Relaxed structures from a DFT study of cyclo[CH2CHCHCHCHCH] adsorbed on Si-terminated C49-TiSi2(021) (axes a < c < b)

They can include metastable forms and reference structures, such as a clean host or a free molecule. Learned potentials proposed many of the starting structures, and made any amorphous part.

A slab (C6H7Si60Ti30), relaxed in rev-vdW-DF2 with the first 50 atoms held:
103
Lattice="11.7086 0 0 -1.6479 11.592 0 0 0 25" pbc="T T F"
Si 1.822 2.099 6
Si 10.859 4.418 6
Si 8.188 6.736 6
Si 5.517 9.055 6
Si 2.845 11.373 6
Si 8.806 2.053 6.371
Si 6.135 4.371 6.371
Si 3.464 6.689 6.371
Si 0.793 9.008 6.371
Si 9.83 11.326 6.371
Ti 7.108 0.096 7.026
Ti 4.437 2.414 7.026
Ti 1.766 4.732 7.026
Ti -0.906 7.051 7.026
Ti 8.132 9.369 7.026
Ti 11.299 2.226 7.299
Ti 8.627 4.544 7.299
Ti 5.956 6.863 7.299
Ti 3.285 9.181 7.299
Ti 0.614 11.499 7.299
Si 9.6 0.269 7.954
Si 6.929 2.587 7.954
Si 4.258 4.906 7.954
Si 1.586 7.224 7.954
Si -1.085 9.543 7.954
Si 4.876 0.222 8.325
Si 2.205 2.541 8.325
Si -0.466 4.859 8.325
Si 8.571 7.177 8.325
Si 5.9 9.496 8.325
Si 0.732 0.844 9.162
Si 9.77 3.162 9.162
Si 7.098 5.481 9.162
Si 4.427 7.799 9.162
Si 1.756 10.117 9.162
Si 7.717 0.797 9.533
Si 5.045 3.115 9.533
Si 2.374 5.434 9.533
Si -0.297 7.752 9.533
Si 8.74 10.07 9.533
Ti 3.347 1.158 10.188
Ti 0.676 3.477 10.188
Ti 9.713 5.795 10.188
Ti 7.042 8.114 10.188
Ti 4.371 10.432 10.188
Ti 10.209 0.97 10.46
Ti 7.538 3.289 10.46
Ti 4.866 5.607 10.46
Ti 2.195 7.926 10.46
Ti -0.476 10.244 10.46
Si 5.864 1.347 11.127
Si 3.178 3.65 11.133
Si 0.499 5.973 11.136
Si 9.524 8.302 11.143
Si 6.886 10.625 11.157
Si 1.141 1.297 11.489
Si 10.153 3.603 11.492
Si 7.499 5.952 11.483
Si 4.814 8.222 11.469
Si 2.119 10.571 11.467
Si 6.037 4.225 12.305
Si 3.353 6.536 12.31
Si 0.648 8.883 12.307
Si 9.693 11.213 12.319
Si 8.782 2.011 12.575
Si 4.955 11.064 12.738
Si 3.948 1.819 12.836
Si 1.287 4.148 12.796
Si 10.286 6.499 12.795
Si 7.587 8.803 12.88
Ti 3.158 9.075 13.211
Ti 11.36 2.18 13.323
Ti 8.562 4.597 13.321
Ti 5.912 6.759 13.293
Ti 0.555 11.446 13.325
Ti 6.474 1.994 13.619
Ti 3.814 4.361 13.615
Ti 1.134 6.702 13.599
Ti 10.136 9.031 13.622
Ti 7.406 11.335 13.703
Si 5.549 9.189 14.238
Si 3.085 11.528 14.205
Si 2.155 2.44 14.352
Si -0.474 4.861 14.408
Si 8.479 7.094 14.352
Si 6.249 4.434 14.608
Si 3.581 6.818 14.617
Si 0.868 9.113 14.619
Si 9.9 11.47 14.615
Si 9.756 3.17 15.081
C 7.167 0.966 15.573
C 5.839 0.279 15.834
H 7.189 2.057 15.783
C 8.392 0.318 15.95
H 9.264 0.956 16.13
C 5.618 9.718 16.084
C 6.857 10.544 16.116
H 7.799 10.102 16.443
H 5.208 0.938 16.454
H 3.487 9.904 16.522
C 4.399 10.522 16.573
H 5.727 8.795 16.676
H 4.576 10.76 17.64

A slab (C6H7Si60Ti30), relaxed in rev-vdW-DF2 with the first 50 atoms held:
103
Lattice="11.7086 0 0 -1.6479 11.592 0 0 0 25" pbc="T T F"
Si 1.822 2.099 6
Si 10.859 4.418 6
Si 8.188 6.736 6
Si 5.517 9.055 6
Si 2.845 11.373 6
Si 8.806 2.053 6.371
Si 6.135 4.371 6.371
Si 3.464 6.689 6.371
Si 0.793 9.008 6.371
Si 9.83 11.326 6.371
Ti 7.108 0.096 7.026
Ti 4.437 2.414 7.026
Ti 1.766 4.732 7.026
Ti -0.906 7.051 7.026
Ti 8.132 9.369 7.026
Ti 11.299 2.226 7.299
Ti 8.627 4.544 7.299
Ti 5.956 6.863 7.299
Ti 3.285 9.181 7.299
Ti 0.614 11.499 7.299
Si 9.6 0.269 7.954
Si 6.929 2.587 7.954
Si 4.258 4.906 7.954
Si 1.586 7.224 7.954
Si -1.085 9.543 7.954
Si 4.876 0.222 8.325
Si 2.205 2.541 8.325
Si -0.466 4.859 8.325
Si 8.571 7.177 8.325
Si 5.9 9.496 8.325
Si 0.732 0.844 9.162
Si 9.77 3.162 9.162
Si 7.098 5.481 9.162
Si 4.427 7.799 9.162
Si 1.756 10.117 9.162
Si 7.717 0.797 9.533
Si 5.045 3.115 9.533
Si 2.374 5.434 9.533
Si -0.297 7.752 9.533
Si 8.74 10.07 9.533
Ti 3.347 1.158 10.188
Ti 0.676 3.477 10.188
Ti 9.713 5.795 10.188
Ti 7.042 8.114 10.188
Ti 4.371 10.432 10.188
Ti 10.209 0.97 10.46
Ti 7.538 3.289 10.46
Ti 4.866 5.607 10.46
Ti 2.195 7.926 10.46
Ti -0.476 10.244 10.46
Si 5.842 1.335 11.138
Si 3.166 3.66 11.146
Si 6.873 10.604 11.146
Si 0.519 5.979 11.164
Si 9.542 8.311 11.164
Si 1.132 1.315 11.488
Si 10.156 3.584 11.464
Si 7.461 5.923 11.464
Si 4.837 8.261 11.488
Si 2.158 10.58 11.493
Si 8.69 1.896 12.313
Si 5.996 4.234 12.313
Si 3.336 6.574 12.325
Si 0.681 8.878 12.312
Si 9.734 11.183 12.324
Si 3.923 1.828 12.816
Si 10.29 6.459 12.822
Si 4.952 11.097 12.816
Si 1.239 4.165 12.912
Si 7.644 8.768 12.912
Ti 8.521 4.423 13.2
Ti 11.244 2.138 13.289
Ti 5.878 6.797 13.29
Ti 3.278 9.116 13.286
Ti 0.55 11.482 13.286
Ti 6.463 2.05 13.614
Ti 3.78 4.365 13.622
Ti 7.484 11.312 13.622
Ti 1.097 6.758 13.767
Ti 10.232 8.992 13.768
Si 10.927 4.583 14.255
Si 8.343 6.829 14.257
Si 4.792 0.125 14.379
Si 2.125 2.418 14.377
Si 5.79 9.4 14.376
Si 8.921 2.178 14.623
Si 6.243 4.502 14.623
Si 3.6 6.797 14.625
Si 1.087 9.345 14.558
Si 9.917 11.476 14.625
C -0.732 5.271 16.045
C 0.241 6.433 15.989
C 9.024 6.977 16.044
C 10.044 8.098 15.986
C -0.297 7.739 16.144
H 8.888 4.851 16.537
H 1.217 6.269 16.458
H 9.752 9.042 16.458
C 9.612 5.679 16.632
H 0.353 8.483 16.618
H -0.304 4.462 16.662
H 8.165 7.294 16.662
H 9.764 5.854 17.716

A slab (C6H7Si60Ti30), relaxed in rev-vdW-DF2 with the first 50 atoms held:
103
Lattice="11.7086 0 0 -1.6479 11.592 0 0 0 25" pbc="T T F"
Si 1.822 2.099 6
Si 10.859 4.418 6
Si 8.188 6.736 6
Si 5.517 9.055 6
Si 2.845 11.373 6
Si 8.806 2.053 6.371
Si 6.135 4.371 6.371
Si 3.464 6.689 6.371
Si 0.793 9.008 6.371
Si 9.83 11.326 6.371
Ti 7.108 0.096 7.026
Ti 4.437 2.414 7.026
Ti 1.766 4.732 7.026
Ti -0.906 7.051 7.026
Ti 8.132 9.369 7.026
Ti 11.299 2.226 7.299
Ti 8.627 4.544 7.299
Ti 5.956 6.863 7.299
Ti 3.285 9.181 7.299
Ti 0.614 11.499 7.299
Si 9.6 0.269 7.954
Si 6.929 2.587 7.954
Si 4.258 4.906 7.954
Si 1.586 7.224 7.954
Si -1.085 9.543 7.954
Si 4.876 0.222 8.325
Si 2.205 2.541 8.325
Si -0.466 4.859 8.325
Si 8.571 7.177 8.325
Si 5.9 9.496 8.325
Si 0.732 0.844 9.162
Si 9.77 3.162 9.162
Si 7.098 5.481 9.162
Si 4.427 7.799 9.162
Si 1.756 10.117 9.162
Si 7.717 0.797 9.533
Si 5.045 3.115 9.533
Si 2.374 5.434 9.533
Si -0.297 7.752 9.533
Si 8.74 10.07 9.533
Ti 3.347 1.158 10.188
Ti 0.676 3.477 10.188
Ti 9.713 5.795 10.188
Ti 7.042 8.114 10.188
Ti 4.371 10.432 10.188
Ti 10.209 0.97 10.46
Ti 7.538 3.289 10.46
Ti 4.866 5.607 10.46
Ti 2.195 7.926 10.46
Ti -0.476 10.244 10.46
Si 5.843 1.337 11.095
Si 3.165 3.673 11.128
Si 0.499 5.974 11.142
Si 9.539 8.29 11.142
Si 6.886 10.606 11.128
Si 1.132 1.303 11.509
Si 10.199 3.615 11.494
Si 7.486 5.969 11.494
Si 4.825 8.259 11.509
Si 2.143 10.564 11.504
Si 8.711 1.94 12.348
Si 6.037 4.261 12.348
Si 3.368 6.558 12.338
Si 0.686 8.885 12.34
Si 9.713 11.213 12.338
Si 3.898 1.849 12.743
Si 4.976 11.075 12.743
Si 1.253 4.147 12.809
Si 10.3 6.471 12.828
Si 7.624 8.779 12.809
Ti 8.623 4.54 13.195
Ti 11.265 2.168 13.335
Ti 5.903 6.821 13.335
Ti 3.247 9.124 13.367
Ti 0.562 11.454 13.367
Ti 6.46 2.047 13.542
Ti 3.817 4.321 13.604
Ti 1.124 6.678 13.622
Ti 10.148 9.007 13.622
Ti 7.435 11.342 13.604
Si 4.796 0.13 14.21
Si 2.081 2.43 14.329
Si 5.808 9.358 14.329
Si -0.555 4.737 14.381
Si 8.463 7.073 14.381
Si 9.017 2.585 14.735
Si 6.632 4.654 14.735
Si 3.564 6.741 14.658
Si 0.861 9.086 14.661
Si 9.867 11.433 14.658
C 7.389 1.213 15.54
C 5.503 2.85 15.54
H 7.685 0.151 15.639
C 5.884 1.384 15.574
H 4.41 2.993 15.639
H 5.407 0.835 16.409
C 8.249 2.146 16.405
C 6.306 3.833 16.405
H 8.929 1.588 17.066
H 5.658 4.427 17.066
C 7.47 3.21 17.172
H 8.152 3.997 17.534
H 7.046 2.722 18.073
